Relaxed structures from a DFT study of HBr adsorbed on Si(100)-(2×1), with one F on each dimer atom

They can include metastable forms and reference structures, such as a clean host or a free molecule. Learned potentials proposed many of the starting structures, and made any amorphous part.

A slab (BrF8H17Si56), relaxed in r2SCAN+rVV10 with the first 32 atoms held:
82
Lattice="10.8715 0 0 0 10.8715 0 0 0 27" pbc="T T F"
H 0.805 0.805 5.004
H 6.24 0.804 5
H 1.912 1.912 5.004
H 7.35 1.914 5
H 3.523 3.523 5.004
H 8.957 3.522 5
H 4.63 4.63 5.004
H 10.068 4.632 5
H 0.804 6.24 5
H 6.241 6.241 5.004
H 7.348 7.348 5.004
H 1.914 7.35 5
H 3.522 8.957 5
H 8.959 8.959 5.004
H 4.632 10.068 5
H 10.066 10.066 5.004
Si 0 0 5.927
Si 5.436 0 5.927
Si 2.718 2.718 5.927
Si 8.154 2.718 5.927
Si 0 5.436 5.927
Si 5.436 5.436 5.927
Si 2.718 8.154 5.927
Si 8.154 8.154 5.927
Si 4.077 1.359 7.286
Si 9.513 1.359 7.286
Si 1.359 4.077 7.286
Si 6.795 4.077 7.286
Si 4.077 6.795 7.286
Si 9.513 6.795 7.286
Si 1.359 9.513 7.286
Si 6.795 9.513 7.286
Si 8.139 0.018 8.641
Si 5.455 2.702 8.642
Si 10.854 2.732 8.643
Si 8.169 5.418 8.642
Si 2.7 5.461 8.642
Si 0.025 8.135 8.644
Si 5.41 8.174 8.643
Si 2.737 10.848 8.644
Si 1.355 1.347 9.934
Si 4.08 4.088 9.931
Si 6.784 6.793 9.93
Si 9.524 9.516 9.932
Si 6.793 1.355 10.059
Si 9.515 4.079 10.058
Si 1.374 6.808 10.075
Si 4.064 9.502 10.076
Si 2.719 2.719 11.238
Si 8.151 8.156 11.237
Si 5.424 5.449 11.279
Si 0.015 10.855 11.285
Si 8.155 2.715 11.44
Si 0.008 5.443 11.438
Si 5.43 10.864 11.444
Si 2.717 8.156 11.509
Si 9.562 1.31 12.716
Si 4.02 1.412 12.701
Si 1.416 4.027 12.701
Si 6.747 4.123 12.711
Si 9.462 6.853 12.693
Si 6.846 9.454 12.706
Si 4.138 6.748 12.793
Si 1.301 9.562 12.805
Si 2.21 0.552 13.932
Si 0.487 2.241 13.911
Si 4.95 3.197 13.909
Si 3.231 4.89 13.921
Si 7.684 5.916 13.902
Si 5.999 7.639 13.942
Si 10.312 8.655 13.943
Si 8.631 10.386 13.913
F 0.106 2.644 15.414
F 5.329 2.806 15.416
F 8.088 5.525 15.403
F 8.23 10.778 15.413
F 2.628 0.31 15.463
F 2.823 5.154 15.461
F 5.787 8.024 15.48
F 10.514 8.221 15.47
Br 2.711 8.374 16.203
H 2.54 6.976 16.408

A slab (BrF8H17Si56), relaxed in r2SCAN+rVV10 with the first 32 atoms held:
82
Lattice="10.8715 0 0 0 10.8715 0 0 0 27" pbc="T T F"
H 0.805 0.805 5.004
H 6.24 0.804 5
H 1.912 1.912 5.004
H 7.35 1.914 5
H 3.523 3.523 5.004
H 8.957 3.522 5
H 4.63 4.63 5.004
H 10.068 4.632 5
H 0.804 6.24 5
H 6.241 6.241 5.004
H 7.348 7.348 5.004
H 1.914 7.35 5
H 3.522 8.957 5
H 8.959 8.959 5.004
H 4.632 10.068 5
H 10.066 10.066 5.004
Si 0 0 5.927
Si 5.436 0 5.927
Si 2.718 2.718 5.927
Si 8.154 2.718 5.927
Si 0 5.436 5.927
Si 5.436 5.436 5.927
Si 2.718 8.154 5.927
Si 8.154 8.154 5.927
Si 4.077 1.359 7.286
Si 9.513 1.359 7.286
Si 1.359 4.077 7.286
Si 6.795 4.077 7.286
Si 4.077 6.795 7.286
Si 9.513 6.795 7.286
Si 1.359 9.513 7.286
Si 6.795 9.513 7.286
Si 8.131 0.02 8.642
Si 5.453 2.698 8.643
Si 10.854 2.738 8.643
Si 8.177 5.416 8.642
Si 2.698 5.454 8.643
Si 0.021 8.13 8.642
Si 5.416 8.177 8.642
Si 2.738 10.854 8.644
Si 1.363 1.362 9.933
Si 4.073 4.074 9.933
Si 6.798 6.798 9.923
Si 9.51 9.508 9.923
Si 6.79 1.359 10.069
Si 9.518 4.078 10.071
Si 1.359 6.791 10.072
Si 4.077 9.516 10.071
Si 5.439 5.44 11.243
Si 10.87 10.867 11.243
Si 2.717 2.719 11.274
Si 8.154 8.153 11.257
Si 5.429 0.006 11.47
Si 8.153 2.719 11.453
Si 0.008 5.43 11.472
Si 2.718 8.153 11.458
Si 9.57 1.297 12.708
Si 6.738 4.14 12.709
Si 4.138 6.734 12.716
Si 9.459 6.85 12.727
Si 6.849 9.458 12.726
Si 1.299 9.571 12.716
Si 4.016 1.42 12.752
Si 1.421 4.017 12.757
Si 2.204 0.493 13.944
Si 0.479 2.21 13.946
Si 4.958 3.223 13.946
Si 7.649 5.938 13.924
Si 5.938 7.649 13.924
Si 10.368 8.659 13.925
Si 8.657 10.372 13.923
Si 3.233 4.944 13.951
F 2.611 0 15.418
F 10.83 2.607 15.406
F 5.491 2.798 15.396
F 2.821 5.449 15.417
F 8.033 5.544 15.429
F 5.542 8.037 15.428
F 10.762 8.277 15.431
F 8.271 10.765 15.427
Br 2.745 2.832 17.112
H 3.306 1.535 17.264

A slab (BrF8H17Si56), relaxed in r2SCAN+rVV10 with the first 32 atoms held:
82
Lattice="10.8715 0 0 0 10.8715 0 0 0 27" pbc="T T F"
H 0.805 0.805 5.004
H 6.24 0.804 5
H 1.912 1.912 5.004
H 7.35 1.914 5
H 3.523 3.523 5.004
H 8.957 3.522 5
H 4.63 4.63 5.004
H 10.068 4.632 5
H 0.804 6.24 5
H 6.241 6.241 5.004
H 7.348 7.348 5.004
H 1.914 7.35 5
H 3.522 8.957 5
H 8.959 8.959 5.004
H 4.632 10.068 5
H 10.066 10.066 5.004
Si 0 0 5.927
Si 5.436 0 5.927
Si 2.718 2.718 5.927
Si 8.154 2.718 5.927
Si 0 5.436 5.927
Si 5.436 5.436 5.927
Si 2.718 8.154 5.927
Si 8.154 8.154 5.927
Si 4.077 1.359 7.286
Si 9.513 1.359 7.286
Si 1.359 4.077 7.286
Si 6.795 4.077 7.286
Si 4.077 6.795 7.286
Si 9.513 6.795 7.286
Si 1.359 9.513 7.286
Si 6.795 9.513 7.286
Si 8.139 0.018 8.641
Si 5.454 2.702 8.642
Si 10.854 2.732 8.642
Si 8.169 5.418 8.642
Si 2.7 5.461 8.642
Si 0.025 8.135 8.644
Si 5.41 8.174 8.643
Si 2.737 10.847 8.644
Si 1.356 1.347 9.934
Si 4.08 4.089 9.931
Si 6.783 6.793 9.93
Si 9.523 9.516 9.932
Si 6.792 1.354 10.059
Si 9.515 4.078 10.058
Si 1.375 6.809 10.075
Si 4.064 9.501 10.077
Si 2.719 2.719 11.238
Si 8.151 8.155 11.237
Si 5.423 5.45 11.28
Si 0.015 10.854 11.284
Si 8.154 2.715 11.439
Si 0.009 5.444 11.438
Si 5.43 10.863 11.445
Si 2.718 8.156 11.51
Si 9.561 1.309 12.714
Si 4.019 1.411 12.701
Si 1.415 4.027 12.7
Si 6.747 4.122 12.71
Si 9.463 6.854 12.692
Si 6.846 9.453 12.707
Si 4.139 6.749 12.796
Si 1.302 9.562 12.805
Si 2.207 0.555 13.931
Si 0.484 2.243 13.909
Si 4.951 3.196 13.909
Si 3.231 4.888 13.921
Si 7.686 5.914 13.901
Si 6.002 7.636 13.944
Si 10.313 8.655 13.943
Si 8.632 10.386 13.913
F 0.103 2.644 15.412
F 5.331 2.806 15.415
F 8.089 5.521 15.401
F 8.231 10.779 15.413
F 2.62 0.318 15.465
F 2.825 5.149 15.462
F 5.799 8.014 15.484
F 10.517 8.222 15.47
Br 2.731 8.381 16.175
H 2.605 6.973 16.344
